Relaxed structures from a DFT study of these cases:
- tetrakis(dimethylamido)hafnium adsorbed on a full inhibitor layer of 3-hexyne (bound by hexyne → C6H9* + ½ H2; 3.0 per nm²) on bare Pt(111)
- the reaction Hf(NMe2)4 → C8H23HfN4* + H* (by C-H scission; Hf(NMe2)4 = tetrakis(dimethylamido)hafnium) at a full inhibitor layer of 3-hexyne (bound by hexyne → C6H9* + ½ H2; 3.0 per nm²) on bare Pt(111)
- the reaction Hf(NMe2)4 → Hf(NMe2)3* + NMe2* (Hf(NMe2)4 = tetrakis(dimethylamido)hafnium) at a full inhibitor layer of 3-hexyne (bound by hexyne → C6H9* + ½ H2; 3.0 per nm²) on bare Pt(111)
- tetrakis(dimethylamido)hafnium adsorbed on a full inhibitor layer of 3-hexyne (bound by hexyne → C6H9* + ½ H2; 3.0 per nm²), less one molecule per cell, on bare Pt(111)
- the reaction Hf(NMe2)4 → C8H23HfN4* + H* (by C-H scission; Hf(NMe2)4 = tetrakis(dimethylamido)hafnium) at a full inhibitor layer of 3-hexyne (bound by hexyne → C6H9* + ½ H2; 3.0 per nm²), less one molecule per cell, on bare Pt(111)
- the reaction Hf(NMe2)4 → Hf(NMe2)3* + NMe2* (Hf(NMe2)4 = tetrakis(dimethylamido)hafnium) at a full inhibitor layer of 3-hexyne (bound by hexyne → C6H9* + ½ H2; 3.0 per nm²), less one molecule per cell, on bare Pt(111)

They can include metastable forms and reference structures, such as a clean host or a free molecule. Learned potentials proposed many of the starting structures, and made any amorphous part.

A slab (C38H69HfN4Pt100), relaxed in r2SCAN+rVV10 with the first 50 atoms held:
212
Lattice="13.878 0 0 -6.939 12.0187 0 0 0 30" pbc="T T F"
Pt 0 1.602 6
Pt 2.776 1.602 6
Pt 5.551 1.602 6
Pt 8.327 1.602 6
Pt 11.102 1.602 6
Pt -1.388 4.006 6
Pt 1.388 4.006 6
Pt 4.163 4.006 6
Pt 6.939 4.006 6
Pt 9.715 4.006 6
Pt -2.776 6.41 6
Pt 0 6.41 6
Pt 2.776 6.41 6
Pt 5.551 6.41 6
Pt 8.327 6.41 6
Pt -4.163 8.814 6
Pt -1.388 8.814 6
Pt 1.388 8.814 6
Pt 4.163 8.814 6
Pt 6.939 8.814 6
Pt -5.551 11.217 6
Pt -2.776 11.217 6
Pt 0 11.217 6
Pt 2.776 11.217 6
Pt 5.551 11.217 6
Pt 1.388 0.801 8.266
Pt 4.163 0.801 8.266
Pt 6.939 0.801 8.266
Pt 9.715 0.801 8.266
Pt 12.49 0.801 8.266
Pt 0 3.205 8.266
Pt 2.776 3.205 8.266
Pt 5.551 3.205 8.266
Pt 8.327 3.205 8.266
Pt 11.102 3.205 8.266
Pt -1.388 5.609 8.266
Pt 1.388 5.609 8.266
Pt 4.163 5.609 8.266
Pt 6.939 5.609 8.266
Pt 9.715 5.609 8.266
Pt -2.776 8.012 8.266
Pt 0 8.012 8.266
Pt 2.776 8.012 8.266
Pt 5.551 8.012 8.266
Pt 8.327 8.012 8.266
Pt -4.163 10.416 8.266
Pt -1.388 10.416 8.266
Pt 1.388 10.416 8.266
Pt 4.163 10.416 8.266
Pt 6.939 10.416 8.266
Pt 5.496 0.028 10.531
Pt 1.398 2.438 10.502
Pt 6.89 2.421 10.518
Pt 9.693 2.433 10.463
Pt -1.385 2.48 10.489
Pt 8.278 4.793 10.537
Pt 11.076 4.842 10.524
Pt -1.361 7.201 10.524
Pt 6.898 7.227 10.527
Pt 0.016 9.6 10.501
Pt 2.772 9.576 10.546
Pt 5.544 9.595 10.548
Pt 8.312 9.609 10.533
Pt -2.79 9.665 10.485
Pt 1.435 11.981 10.526
Pt 4.199 12 10.48
Pt 2.744 0.051 10.567
Pt 4.149 2.43 10.582
Pt 0.051 4.824 10.589
Pt 2.787 4.833 10.601
Pt 5.488 4.83 10.557
Pt -4.117 7.236 10.556
Pt 1.379 7.203 10.637
Pt 4.148 7.227 10.642
Pt 6.965 11.971 10.602
Pt 8.292 1.61 12.69
Pt 11.057 1.645 12.651
Pt -0.092 1.653 12.704
Pt 8.289 6.459 12.72
Pt -1.449 8.918 12.716
Pt -0.061 11.264 12.722
Pt -4.231 8.811 12.803
Pt 2.685 1.649 12.885
Pt 5.555 1.572 12.937
Pt -1.508 4.031 12.874
Pt 9.604 3.97 12.877
Pt 1.212 4.103 12.917
Pt 6.911 4.051 12.856
Pt -2.888 6.487 12.902
Pt 4.087 8.845 12.922
Pt 6.843 8.826 12.934
Pt -2.79 11.29 12.908
Pt 2.71 11.302 12.893
Pt 5.566 11.308 12.879
Pt 4.077 4.085 12.999
Pt -0.074 6.535 12.988
Pt 2.674 6.535 13.037
Pt 5.491 6.47 12.978
Pt 1.27 8.895 12.983
Pt -5.607 11.272 13.022
C -2.084 5.155 14.43
C -4.685 9.873 14.429
C 3.593 10.067 14.443
C 4.335 11.246 14.445
C 2.053 2.698 14.478
C 2.652 3.95 14.462
C 5.506 4.079 14.464
C 6.134 5.326 14.525
C -1.4 6.375 14.496
C -3.873 10.991 14.552
C 6.04 1.692 14.933
C 9.824 3.658 14.902
H 7.132 1.687 14.983
H 10.154 2.626 15.025
C 6.926 9.017 14.984
C 1.28 9.317 15.012
C 2.771 6.381 15.086
H 0.658 10.209 15.137
H 11.633 1.168 15.248
H 6.347 9.909 15.197
H -0.739 2.65 15.261
H 8.846 3.748 15.376
H 7.632 6.548 15.437
H 3.705 6.859 15.376
H 6.425 8.167 15.436
H -1.176 8.3 15.405
H 5.675 0.809 15.455
H 1.111 1.089 15.507
C 5.508 2.992 15.507
C 10.841 4.636 15.472
H 1.936 6.956 15.474
H 0.804 8.488 15.533
C 8.352 9.207 15.479
C 2.689 9.589 15.533
C 11.343 0.179 15.606
C 2.705 4.941 15.579
H 3.679 0.657 15.715
C 1.314 2.147 15.676
C 6.943 5.752 15.722
C -1.522 7.302 15.678
H 8.821 8.241 15.702
H 4.482 2.848 15.86
H 10.33 5.5 15.919
H -2.589 7.41 15.911
C -3.573 11.644 15.866
H 10.344 0.27 16.044
C 0.004 2.843 16.038
H 7.567 4.909 16.036
H 3.124 8.679 15.952
H -1.597 10.743 15.958
H 0.106 3.925 16.108
H 3.58 4.718 16.2
H 1.832 4.799 16.223
H 11.417 4.159 16.279
H 6.406 11.724 16.302
H 8.313 0.397 16.404
H 6.108 3.296 16.378
H -5.521 9.791 16.413
H 2.661 10.32 16.355
H 2.008 2.214 16.526
H -4.476 11.662 16.486
H 5.359 6.949 16.629
C -2.484 10.845 16.59
H 0.276 6.616 16.693
C 5.384 11.748 16.687
H -2.836 9.839 16.829
C 6.072 6.173 16.907
C -0.782 6.778 16.908
H -0.369 2.463 16.993
H 5.135 10.75 17.061
H -1.2 5.829 17.248
H 9.958 2.113 17.287
H 5.503 5.328 17.301
C 7.94 0.333 17.439
H 12.288 0.431 17.522
H 7.092 1.033 17.514
H -2.198 11.342 17.521
H 0.601 11.339 17.573
H 6.696 6.563 17.715
H -0.854 7.494 17.73
H 1.696 8.327 17.7
H 4.17 8.409 18.077
C 9.49 1.965 18.272
N 8.957 0.63 18.427
H 8.697 2.727 18.361
C 1.582 8.6 18.759
H 0.64 9.152 18.856
H 10.24 2.171 19.04
C 3.935 8.65 19.126
N 2.697 9.386 19.244
H 1.469 7.659 19.324
H 4.775 9.22 19.533
H 5.162 11.543 19.572
H 3.892 7.693 19.67
Hf 2.348 11.297 19.917
H 6.624 0.96 20.143
H 12.522 0.982 20.476
H -1.443 11.673 20.564
C 5.155 11.991 20.574
C 6.421 0.17 20.869
N 0.599 11.274 20.944
N 3.813 12.015 21.118
H 5.842 11.399 21.198
H -0.559 9.625 21.604
H 6.218 0.645 21.842
H 1.186 9.478 21.868
C 0.351 10.186 21.869
C 10.705 0.576 22.44
H 11.073 1.614 22.443
H 9.679 0.581 22.811
H 0.225 10.547 22.901
H 11.324 0.011 23.153

A slab (C38H69HfN4Pt100), relaxed in r2SCAN+rVV10 with the first 50 atoms held:
212
Lattice="13.878 0 0 -6.939 12.0187 0 0 0 30" pbc="T T F"
Pt 0 1.602 6
Pt 2.776 1.602 6
Pt 5.551 1.602 6
Pt 8.327 1.602 6
Pt 11.102 1.602 6
Pt -1.388 4.006 6
Pt 1.388 4.006 6
Pt 4.163 4.006 6
Pt 6.939 4.006 6
Pt 9.715 4.006 6
Pt -2.776 6.41 6
Pt 0 6.41 6
Pt 2.776 6.41 6
Pt 5.551 6.41 6
Pt 8.327 6.41 6
Pt -4.163 8.814 6
Pt -1.388 8.814 6
Pt 1.388 8.814 6
Pt 4.163 8.814 6
Pt 6.939 8.814 6
Pt -5.551 11.217 6
Pt -2.776 11.217 6
Pt 0 11.217 6
Pt 2.776 11.217 6
Pt 5.551 11.217 6
Pt 1.388 0.801 8.266
Pt 4.163 0.801 8.266
Pt 6.939 0.801 8.266
Pt 9.715 0.801 8.266
Pt 12.49 0.801 8.266
Pt 0 3.205 8.266
Pt 2.776 3.205 8.266
Pt 5.551 3.205 8.266
Pt 8.327 3.205 8.266
Pt 11.102 3.205 8.266
Pt -1.388 5.609 8.266
Pt 1.388 5.609 8.266
Pt 4.163 5.609 8.266
Pt 6.939 5.609 8.266
Pt 9.715 5.609 8.266
Pt -2.776 8.012 8.266
Pt 0 8.012 8.266
Pt 2.776 8.012 8.266
Pt 5.551 8.012 8.266
Pt 8.327 8.012 8.266
Pt -4.163 10.416 8.266
Pt -1.388 10.416 8.266
Pt 1.388 10.416 8.266
Pt 4.163 10.416 8.266
Pt 6.939 10.416 8.266
Pt 5.496 0.028 10.53
Pt 1.399 2.438 10.502
Pt 6.889 2.421 10.518
Pt 9.692 2.432 10.462
Pt -1.385 2.48 10.488
Pt 8.277 4.793 10.536
Pt 11.075 4.842 10.523
Pt -1.361 7.201 10.523
Pt 6.899 7.227 10.526
Pt 0.017 9.599 10.501
Pt 2.773 9.576 10.545
Pt 5.545 9.596 10.548
Pt 8.313 9.61 10.533
Pt -2.79 9.665 10.485
Pt 1.434 11.981 10.525
Pt 4.199 12 10.48
Pt 2.745 0.051 10.567
Pt 4.149 2.431 10.581
Pt 0.05 4.825 10.588
Pt 2.787 4.834 10.6
Pt 5.487 4.829 10.556
Pt -4.117 7.236 10.555
Pt 1.38 7.203 10.637
Pt 4.149 7.228 10.64
Pt -6.911 11.971 10.601
Pt 11.057 1.645 12.649
Pt 8.292 1.61 12.689
Pt -0.09 1.655 12.703
Pt 8.289 6.459 12.719
Pt -1.449 8.919 12.716
Pt -0.061 11.264 12.722
Pt -4.231 8.81 12.803
Pt 5.555 1.574 12.935
Pt 2.686 1.651 12.885
Pt -1.509 4.031 12.872
Pt 9.604 3.969 12.875
Pt 1.211 4.104 12.915
Pt 6.91 4.051 12.855
Pt -2.887 6.487 12.9
Pt 4.09 8.848 12.919
Pt 6.844 8.828 12.934
Pt -2.79 11.29 12.908
Pt 2.71 11.303 12.891
Pt 5.569 11.311 12.879
Pt 4.074 4.088 12.998
Pt -0.073 6.537 12.986
Pt 2.675 6.538 13.038
Pt 5.493 6.472 12.977
Pt 1.271 8.896 12.985
Pt -5.604 11.275 13.025
C -2.084 5.156 14.428
C -4.687 9.872 14.429
C 3.596 10.072 14.44
C 4.336 11.252 14.443
C 2.05 2.699 14.477
C 2.649 3.952 14.461
C 5.503 4.079 14.462
C 6.135 5.325 14.523
C -1.398 6.376 14.494
C -3.878 10.993 14.55
C 6.035 1.692 14.932
C 9.824 3.661 14.902
H 7.127 1.685 14.988
H 10.151 2.629 15.027
C 6.924 9.012 14.984
C 1.287 9.318 15.015
C 2.78 6.382 15.086
H 0.668 10.213 15.138
H 11.623 1.178 15.24
H 6.34 9.9 15.202
H -0.741 2.657 15.261
H 8.845 3.754 15.373
H 7.636 6.541 15.44
H 3.723 6.847 15.37
H 6.429 8.156 15.431
H -1.171 8.301 15.402
H 5.665 0.81 15.45
H 1.105 1.091 15.503
C 5.502 2.993 15.505
C 10.842 4.638 15.471
H 1.956 6.968 15.48
H 0.81 8.492 15.541
C 8.35 9.207 15.479
C 2.698 9.586 15.53
C 11.339 0.188 15.603
C 2.697 4.943 15.577
H 3.673 0.657 15.717
C 1.311 2.148 15.675
C 6.943 5.747 15.721
C -1.519 7.303 15.675
H 8.82 8.242 15.706
H 4.476 2.848 15.856
H 10.332 5.502 15.918
H -2.586 7.413 15.909
H 3.137 8.672 15.937
C -3.578 11.643 15.865
H 10.339 0.276 16.041
C 0.002 2.846 16.039
H 7.563 4.901 16.036
H -1.601 10.746 15.958
H 0.107 3.928 16.114
H 3.563 4.712 16.21
H 1.815 4.808 16.21
H 11.419 4.16 16.276
H 6.404 11.732 16.292
H 8.294 0.336 16.41
H 6.1 3.297 16.378
H -5.525 9.793 16.411
H 2.675 10.306 16.36
H 2.006 2.212 16.525
H -4.481 11.659 16.485
H 5.366 6.951 16.632
C -2.489 10.844 16.589
H 0.279 6.618 16.692
C 5.384 11.766 16.683
H -2.839 9.835 16.821
C 6.072 6.167 16.907
C -0.78 6.779 16.905
H -0.371 2.464 16.993
H 5.131 10.777 17.076
H -1.198 5.829 17.243
H 9.873 2.11 17.324
H 5.494 5.324 17.293
C 7.899 0.263 17.436
H 12.299 0.464 17.507
H 7.017 0.92 17.483
H -2.206 11.336 17.522
H 0.605 11.251 17.569
H 6.696 6.547 17.719
H -0.854 7.492 17.728
H 1.949 8.152 17.694
H 4.39 8.575 18.034
C 9.363 1.963 18.289
H 8.54 2.695 18.325
N 8.876 0.612 18.447
C 1.795 8.47 18.735
H 0.8 8.922 18.797
H 10.066 2.213 19.087
C 4.131 8.823 19.076
N 2.811 9.402 19.177
H 1.781 7.556 19.352
H 4.894 9.51 19.451
H 5.015 11.96 19.58
H 4.214 7.889 19.655
H 6.306 0.49 19.942
Hf 2.293 11.252 19.906
H -1.523 11.008 20.268
C 11.936 0.17 20.653
C -0.746 11.688 20.653
H 12.248 1.22 20.762
N 0.513 11.007 20.842
H 5.767 11.563 21.13
N 3.68 11.955 21.206
H -0.338 9.156 21.434
H 5.813 0.09 21.596
C 0.403 9.898 21.769
H 1.363 9.377 21.867
C 10.554 0.227 22.619
H 10.796 1.28 22.827
H 0.104 10.232 22.773
H 9.549 0.033 23
H 4.323 11.631 23.194

A slab (C30H45Pt100), relaxed in r2SCAN+rVV10 with the first 50 atoms held:
175
Lattice="13.878 0 0 -6.939 12.0187 0 0 0 25" pbc="T T F"
Pt 0 1.602 6
Pt 2.776 1.602 6
Pt 5.551 1.602 6
Pt 8.327 1.602 6
Pt 11.102 1.602 6
Pt -1.388 4.006 6
Pt 1.388 4.006 6
Pt 4.163 4.006 6
Pt 6.939 4.006 6
Pt 9.715 4.006 6
Pt -2.776 6.41 6
Pt 0 6.41 6
Pt 2.776 6.41 6
Pt 5.551 6.41 6
Pt 8.327 6.41 6
Pt -4.163 8.814 6
Pt -1.388 8.814 6
Pt 1.388 8.814 6
Pt 4.163 8.814 6
Pt 6.939 8.814 6
Pt -5.551 11.217 6
Pt -2.776 11.217 6
Pt 0 11.217 6
Pt 2.776 11.217 6
Pt 5.551 11.217 6
Pt 1.388 0.801 8.266
Pt 4.163 0.801 8.266
Pt 6.939 0.801 8.266
Pt 9.715 0.801 8.266
Pt 12.49 0.801 8.266
Pt 0 3.205 8.266
Pt 2.776 3.205 8.266
Pt 5.551 3.205 8.266
Pt 8.327 3.205 8.266
Pt 11.102 3.205 8.266
Pt -1.388 5.609 8.266
Pt 1.388 5.609 8.266
Pt 4.163 5.609 8.266
Pt 6.939 5.609 8.266
Pt 9.715 5.609 8.266
Pt -2.776 8.012 8.266
Pt 0 8.012 8.266
Pt 2.776 8.012 8.266
Pt 5.551 8.012 8.266
Pt 8.327 8.012 8.266
Pt -4.163 10.416 8.266
Pt -1.388 10.416 8.266
Pt 1.388 10.416 8.266
Pt 4.163 10.416 8.266
Pt 6.939 10.416 8.266
Pt 2.741 0.033 10.542
Pt 5.511 0.016 10.528
Pt 1.4 2.414 10.497
Pt 6.894 2.412 10.536
Pt 9.681 2.435 10.48
Pt -1.391 2.455 10.478
Pt 8.284 4.807 10.534
Pt 11.072 4.842 10.521
Pt -1.354 7.176 10.524
Pt 6.917 7.225 10.54
Pt 0.019 9.588 10.499
Pt 2.77 9.569 10.544
Pt 5.544 9.586 10.549
Pt 8.326 9.588 10.547
Pt -2.784 9.652 10.495
Pt 1.432 11.988 10.528
Pt 4.178 11.998 10.476
Pt 6.932 11.961 10.548
Pt 4.15 2.423 10.564
Pt 0.067 4.804 10.568
Pt 2.803 4.822 10.598
Pt 5.501 4.824 10.555
Pt 1.389 7.189 10.633
Pt 4.161 7.222 10.635
Pt -4.096 7.257 10.646
Pt -0.079 1.597 12.695
Pt 8.268 1.6 12.747
Pt 11.038 1.644 12.667
Pt -1.405 8.85 12.704
Pt -0.041 11.238 12.727
Pt -1.454 3.972 12.795
Pt 6.934 4.027 12.845
Pt 8.308 6.461 12.755
Pt 2.692 1.525 12.857
Pt 5.529 1.542 12.921
Pt 1.275 4.02 12.887
Pt 9.63 3.964 12.871
Pt 4.082 8.817 12.919
Pt 6.849 8.816 12.943
Pt -5.671 11.202 12.892
Pt -2.777 11.242 12.874
Pt 2.684 11.285 12.881
Pt 5.508 11.303 12.87
Pt 4.125 4.04 12.994
Pt -2.84 6.424 12.991
Pt -0.031 6.458 12.979
Pt 2.706 6.465 13.026
Pt 5.515 6.462 12.963
Pt -4.17 8.797 12.966
Pt 1.283 8.834 12.97
C 2.687 3.828 14.44
C 5.573 4.074 14.45
C -1.95 4.983 14.428
C 3.563 10.03 14.433
C -4.87 10.208 14.445
C 4.24 11.25 14.425
C 2.221 2.521 14.498
C 6.134 5.356 14.531
C -1.282 6.202 14.535
C -3.487 10.374 14.514
C 9.704 3.962 14.929
C 5.452 1.599 14.972
C 6.822 9.093 14.985
C 1.275 9.224 15.003
C 2.827 6.264 15.07
H 0.637 10.102 15.139
H 11.43 1.192 15.238
H 4.442 1.275 15.216
H 9.026 4.766 15.197
H 6.037 9.815 15.178
H -0.473 2.038 15.295
H 9.319 3.01 15.305
H 3.803 6.658 15.341
H 6.161 0.871 15.37
H 6.529 8.154 15.436
C 5.721 3.002 15.495
C 11.095 4.285 15.459
H 7.596 6.578 15.524
H 2.059 6.906 15.488
H 0.823 8.378 15.513
C 2.677 9.522 15.526
C 8.152 9.6 15.518
H -1.616 10.191 15.524
C 11.166 0.19 15.588
H 1.61 0.832 15.648
C 2.65 4.829 15.551
H -1.065 8.046 15.576
C 1.623 1.92 15.74
H 11.623 3.367 15.733
C 6.873 5.797 15.767
C -1.346 7.019 15.792
C -2.681 10.115 15.754
H 6.75 3.064 15.872
H 3.136 8.619 15.937
H 10.14 0.258 15.967
H 0.152 3.506 16.026
H 8.724 8.785 15.984
C 0.215 2.418 16.056
H 1.693 4.723 16.069
H 7.449 4.944 16.139
H -2.397 7.044 16.11
H -2.871 9.082 16.058
H 3.425 4.574 16.288
H -5.905 10.347 16.305
H 2.626 10.251 16.345
H 6.204 11.767 16.345
H 5.065 3.219 16.351
H 11.018 4.894 16.371
H 2.3 2.175 16.569
H 5.334 7.099 16.625
H 4.055 0.063 16.681
H 0.563 6.46 16.671
C 5.173 11.768 16.703
C 5.946 6.241 16.903
C -0.495 6.459 16.931
C -3.035 11.033 16.929
H -0.106 2.073 17.041
H 4.933 10.761 17.051
H -0.778 5.434 17.175
H 5.274 5.433 17.2
H -4.069 10.903 17.245
H 12.044 0.431 17.553
H 6.542 6.519 17.774
H -0.621 7.068 17.829
H -2.393 10.793 17.78

A slab (C38H69HfN4Pt100), relaxed in r2SCAN+rVV10 with the first 50 atoms held:
212
Lattice="13.878 0 0 -6.939 12.0187 0 0 0 30" pbc="T T F"
Pt 0 1.602 6
Pt 2.776 1.602 6
Pt 5.551 1.602 6
Pt 8.327 1.602 6
Pt 11.102 1.602 6
Pt -1.388 4.006 6
Pt 1.388 4.006 6
Pt 4.163 4.006 6
Pt 6.939 4.006 6
Pt 9.715 4.006 6
Pt -2.776 6.41 6
Pt 0 6.41 6
Pt 2.776 6.41 6
Pt 5.551 6.41 6
Pt 8.327 6.41 6
Pt -4.163 8.814 6
Pt -1.388 8.814 6
Pt 1.388 8.814 6
Pt 4.163 8.814 6
Pt 6.939 8.814 6
Pt -5.551 11.217 6
Pt -2.776 11.217 6
Pt 0 11.217 6
Pt 2.776 11.217 6
Pt 5.551 11.217 6
Pt 1.388 0.801 8.266
Pt 4.163 0.801 8.266
Pt 6.939 0.801 8.266
Pt 9.715 0.801 8.266
Pt 12.49 0.801 8.266
Pt 0 3.205 8.266
Pt 2.776 3.205 8.266
Pt 5.551 3.205 8.266
Pt 8.327 3.205 8.266
Pt 11.102 3.205 8.266
Pt -1.388 5.609 8.266
Pt 1.388 5.609 8.266
Pt 4.163 5.609 8.266
Pt 6.939 5.609 8.266
Pt 9.715 5.609 8.266
Pt -2.776 8.012 8.266
Pt 0 8.012 8.266
Pt 2.776 8.012 8.266
Pt 5.551 8.012 8.266
Pt 8.327 8.012 8.266
Pt -4.163 10.416 8.266
Pt -1.388 10.416 8.266
Pt 1.388 10.416 8.266
Pt 4.163 10.416 8.266
Pt 6.939 10.416 8.266
Pt 2.742 0.034 10.535
Pt 5.514 0.023 10.536
Pt 1.396 2.415 10.49
Pt 9.651 2.437 10.515
Pt -1.406 2.451 10.475
Pt 8.272 4.804 10.535
Pt 11.065 4.832 10.514
Pt -1.345 7.175 10.516
Pt 6.911 7.222 10.53
Pt 0.025 9.607 10.497
Pt 2.766 9.59 10.542
Pt 5.542 9.586 10.536
Pt 8.333 9.581 10.546
Pt -2.779 9.65 10.489
Pt 4.175 12.009 10.475
Pt 6.94 11.956 10.543
Pt 8.373 -0.001 10.567
Pt 4.154 2.421 10.564
Pt 6.9 2.4 10.573
Pt 0.067 4.802 10.567
Pt 2.801 4.821 10.6
Pt 5.496 4.813 10.553
Pt 1.392 7.198 10.634
Pt 4.153 7.225 10.629
Pt -4.088 7.255 10.641
Pt -0.087 1.587 12.681
Pt 11.031 1.652 12.678
Pt 8.307 6.465 12.738
Pt -1.39 8.848 12.69
Pt -0.055 11.238 12.742
Pt 2.671 1.522 12.847
Pt -1.455 3.959 12.785
Pt 6.904 4.032 12.848
Pt 5.519 11.297 12.836
Pt 5.47 1.539 12.947
Pt 8.248 1.613 12.903
Pt 1.257 4.009 12.882
Pt 9.619 3.996 12.878
Pt 5.513 6.462 12.941
Pt 4.08 8.825 12.909
Pt 6.849 8.808 12.918
Pt -5.66 11.18 12.895
Pt -2.8 11.226 12.855
Pt 2.694 11.299 12.899
Pt 4.087 4.038 13.013
Pt -2.812 6.421 12.964
Pt -0.005 6.47 12.969
Pt 2.715 6.472 13.03
Pt -4.149 8.777 12.978
Pt 1.298 8.848 12.971
H 8.188 1.64 14.447
C -1.903 4.976 14.416
C 3.589 10.045 14.434
C 4.318 11.234 14.432
C 2.134 2.529 14.477
C 2.648 3.82 14.459
C 5.537 4.091 14.457
C 6.113 5.366 14.524
C -1.252 6.202 14.521
C -4.866 10.165 14.454
C -3.487 10.354 14.512
C 9.691 4.193 14.924
C 5.337 1.629 14.998
C 6.795 9.091 14.954
C 1.301 9.227 15.005
H 9.184 5.136 15.121
C 2.862 6.262 15.069
H 6.048 9.856 15.123
H 0.646 10.096 15.13
H 0.977 0.935 15.25
H 11.653 1.147 15.254
H 4.318 1.338 15.257
H 3.877 6.56 15.32
H 6.028 0.886 15.401
H 9.131 3.37 15.375
C 11.117 4.293 15.438
H 6.44 8.176 15.413
H -1.613 9.907 15.384
C 5.66 3.026 15.512
C 2.551 4.851 15.543
H 7.566 6.603 15.512
H 2.169 6.968 15.518
H 0.853 8.379 15.519
C 2.701 9.545 15.53
C 8.138 9.529 15.504
C 11.34 0.157 15.601
C 1.459 1.835 15.636
H 11.529 3.294 15.608
H -1.124 8.059 15.562
C -2.575 10.316 15.705
H -0.194 3.216 15.772
C 6.866 5.8 15.754
C -1.358 7.019 15.778
H 8.095 0.131 15.876
H 6.698 3.051 15.878
H 1.526 4.823 15.914
H 8.672 8.663 15.905
H -2.365 11.372 15.915
H 10.331 0.268 16.019
H 3.166 8.651 15.958
H 7.47 4.95 16.084
H -2.41 6.996 16.086
H 2.273 1.486 16.293
H -5.882 10.231 16.341
H 2.647 10.288 16.344
C 0.449 2.647 16.447
H 5.018 3.276 16.372
H 3.201 4.568 16.387
H -2.728 4.832 16.398
H 6.368 11.659 16.356
H 8.896 1.644 16.63
C 8.239 0.787 16.733
H 0.571 6.579 16.686
H 5.357 7.083 16.686
C 5.336 11.688 16.707
H -3.354 8.621 16.844
C 5.962 6.207 16.921
C -0.49 6.505 16.926
H -0.18 1.971 17.03
C -3.051 9.654 16.998
H 5.067 10.684 17.047
H 0.923 3.341 17.141
H -0.114 10.806 17.111
H 5.278 5.399 17.193
H -0.705 5.458 17.151
H -3.89 10.19 17.441
H 9.196 4.255 17.474
H 12.228 0.347 17.565
H -2.234 9.645 17.725
H 6.574 6.448 17.795
H -0.674 7.094 17.83
N 7.628 0.588 17.876
C -0.243 11.486 17.957
H -1.271 11.858 17.952
H 11.389 3.181 18.123
H 7.772 3.914 18.452
C 8.857 4.105 18.505
H -0.079 10.928 18.884
H 10.32 0.026 18.957
N 9.549 2.993 19.145
C 10.989 3.138 19.145
H 8.99 5.047 19.055
Hf 8.234 1.594 19.682
H 11.453 2.295 19.66
H 11.297 4.059 19.658
H 3.038 10.464 19.657
C 3.244 11.513 19.909
H 4.205 11.555 20.439
H 5.237 3.89 20.468
H 4.706 1.437 20.589
N 9.105 0.088 20.688
N 6.636 2.32 20.674
H 6.919 4.397 20.702
H 6.04 0.297 20.807
C 6.174 3.654 20.992
C 5.681 1.3 21.076
H 1.657 10.371 21.779
C 1.934 11.423 21.939
H 5.987 3.766 22.069
H 5.518 1.303 22.162
H 1.13 11.908 22.494
H 2.832 11.431 22.571
